Relaxed structures: Fm-3m Al(110) on C2/c VS4(010)

7 cells of Al(110) on 1 of VS4(010), with [1-1-1] along [001]; the film is strained by +3.3% and −1.6% in the plane and −0.4% along its normal. The learned potential PET-MAD placed the film on the substrate, for up to three pairs of terminations. DFT then relaxed up to 6 Å on each side of the interface, with the rest of the substrate held and the rest of the film rigid, and the same atoms of each slab alone.

The slab of C2/c VS4(010) alone (80 S and 20 V atoms), relaxed in r2SCAN+rVV10:
100
Lattice="6.7855 0 0 2.1139 11.7361 0 0 0 38.4" pbc="T T F"
S 5.298 2.982 6.927
S 6.991 8.772 6.924
S 7.663 5.459 7.799
S 4.626 6.288 7.811
S 8.77 11.602 7.849
S 3.531 0.153 7.852
S 3.785 3.264 8.247
S 1.725 8.481 8.232
V 5.855 4.298 8.823
V 6.439 7.452 8.816
V 5.37 1.592 8.854
V 6.928 10.159 8.85
S 0.645 2.616 9.414
S 4.871 9.132 9.417
S 7.725 5.721 9.804
S 4.579 6.037 9.817
S 3.575 0.407 9.86
S 8.726 11.342 9.856
S 5.928 2.925 10.748
S 6.38 8.82 10.745
S 2.566 2.897 12.077
S 2.941 8.839 12.077
S 0.173 0.39 12.972
S 4.316 5.708 12.995
S 1.19 6.028 12.995
S 5.334 11.346 12.972
S 4.046 2.608 13.43
S 8.247 9.128 13.43
V 1.981 1.586 13.973
V 2.469 4.282 13.996
V 3.038 7.454 13.996
V 3.526 10.15 13.973
S 7.19 3.26 14.539
S 5.103 8.476 14.539
S 0.133 0.16 14.974
S 4.277 5.478 14.997
S 1.23 6.258 14.997
S 5.373 11.576 14.974
S 1.884 2.971 15.892
S 3.623 8.765 15.892
S 5.277 2.971 17.293
S 7.015 8.765 17.293
S 3.526 0.16 18.21
S 7.669 5.478 18.187
S 4.623 6.258 18.187
S 8.766 11.576 18.21
S 3.797 3.26 18.645
S 1.71 8.476 18.645
V 5.374 1.586 19.211
V 5.862 4.282 19.188
V 6.431 7.454 19.188
V 6.918 10.15 19.211
S 0.653 2.608 19.754
S 4.854 9.128 19.754
S 3.566 0.39 20.212
S 7.709 5.708 20.189
S 4.583 6.028 20.189
S 8.726 11.346 20.212
S 5.958 2.897 21.107
S 6.334 8.839 21.107
S 2.566 2.897 22.508
S 2.941 8.839 22.508
S 0.173 0.39 23.402
S 4.316 5.708 23.425
S 1.19 6.028 23.425
S 5.334 11.346 23.402
S 4.046 2.608 23.861
S 8.247 9.128 23.861
V 1.981 1.586 24.404
V 2.469 4.282 24.427
V 3.038 7.454 24.427
V 3.526 10.15 24.404
S 7.19 3.26 24.97
S 5.103 8.476 24.97
S 0.133 0.16 25.405
S 4.277 5.478 25.428
S 1.23 6.258 25.428
S 5.373 11.576 25.405
S 1.884 2.971 26.322
S 3.623 8.765 26.322
S 5.307 2.964 27.687
S 6.985 8.773 27.687
S 3.519 0.159 28.614
S 7.672 5.476 28.582
S 4.622 6.262 28.584
S 8.775 11.579 28.612
S 3.805 3.256 29.02
S 1.703 8.482 29.019
V 5.377 1.583 29.608
V 5.865 4.28 29.586
V 6.43 7.457 29.587
V 6.917 10.155 29.608
S 0.65 2.613 30.198
S 4.859 9.125 30.2
S 3.567 0.405 30.619
S 7.711 5.714 30.587
S 4.585 6.023 30.589
S 8.728 11.335 30.617
S 5.917 2.893 31.509
S 6.379 8.845 31.509

The strained slab of Fm-3m Al(110) alone (63 Al atoms), relaxed in r2SCAN+rVV10:
63
Lattice="6.7855 0 0 2.1139 11.7361 0 0 0 25.6" pbc="T T F"
Al 6.445 1.065 7.204
Al 1.901 2.741 7.204
Al 4.141 4.418 7.204
Al 6.382 6.094 7.204
Al 1.837 7.771 7.205
Al 4.078 9.447 7.204
Al 6.319 11.124 7.204
Al 1.933 0.227 8.53
Al 4.173 1.904 8.53
Al 6.414 3.58 8.53
Al 1.869 5.257 8.53
Al 4.11 6.933 8.53
Al 6.351 8.61 8.53
Al 8.591 10.287 8.53
Al 6.446 1.067 9.988
Al 1.902 2.743 9.988
Al 4.142 4.42 9.988
Al 6.383 6.096 9.988
Al 1.838 7.773 9.988
Al 4.079 9.45 9.988
Al 6.319 11.126 9.988
Al 1.934 0.229 11.366
Al 4.175 1.906 11.366
Al 6.415 3.582 11.366
Al 1.87 5.259 11.366
Al 4.111 6.935 11.366
Al 6.352 8.612 11.366
Al 8.593 10.289 11.366
Al 6.449 1.069 12.793
Al 1.904 2.745 12.793
Al 4.144 4.422 12.793
Al 6.385 6.098 12.793
Al 1.84 7.775 12.793
Al 4.081 9.452 12.793
Al 6.322 11.128 12.793
Al 1.935 0.229 14.225
Al 4.176 1.906 14.225
Al 6.416 3.582 14.225
Al 1.871 5.259 14.225
Al 4.112 6.936 14.225
Al 6.353 8.612 14.225
Al 8.594 10.289 14.225
Al 6.449 1.067 15.582
Al 1.904 2.744 15.582
Al 4.145 4.42 15.582
Al 6.386 6.097 15.582
Al 1.841 7.773 15.582
Al 4.081 9.45 15.582
Al 6.322 11.127 15.582
Al 1.93 0.224 17.051
Al 4.17 1.9 17.051
Al 6.411 3.577 17.051
Al 1.866 5.254 17.051
Al 4.107 6.93 17.051
Al 6.348 8.607 17.051
Al 8.589 10.283 17.051
Al 6.443 1.061 18.343
Al 1.899 2.738 18.343
Al 4.139 4.414 18.343
Al 6.38 6.091 18.343
Al 1.835 7.768 18.343
Al 4.076 9.444 18.343
Al 6.317 11.121 18.343
